Relaxed surfaces of InSbTe3 (P21/m)

Miller indices refer to the conventional cell with roughly a = 7.3 Å, b = 4.3 Å, c = 10.4 Å, beta = 103.6°. A slab's termination, or an adsorbate's site, needn't be the most stable one. Unless it was free, the lattice is the bulk crystal's, which may come from another functional.

A (001) slab (4 In, 4 Sb and 12 Te atoms), relaxed in r2SCAN+rVV10:
20
Lattice="4.2711 0 0 0 7.3313 0 0 0 31.8465" pbc="T T F"
Te 3.203 1.651 7.231
Te 1.068 5.348 7.179
Sb 3.203 4.11 8.774
In 1.068 0.482 8.862
Te 3.203 6.702 10.742
Te 1.068 2.865 10.826
In 3.203 1.751 12.7
Sb 1.068 5.459 12.792
Te 1.068 0.584 14.337
Te 3.203 4.217 14.399
Te 1.068 3.114 17.448
Te 3.203 6.748 17.509
Sb 3.203 1.872 19.055
In 1.068 5.581 19.147
Te 3.203 4.466 21.02
Te 1.068 0.629 21.105
In 3.203 6.85 22.984
Sb 1.068 3.222 23.073
Te 1.068 5.68 24.616
Te 3.203 1.983 24.668
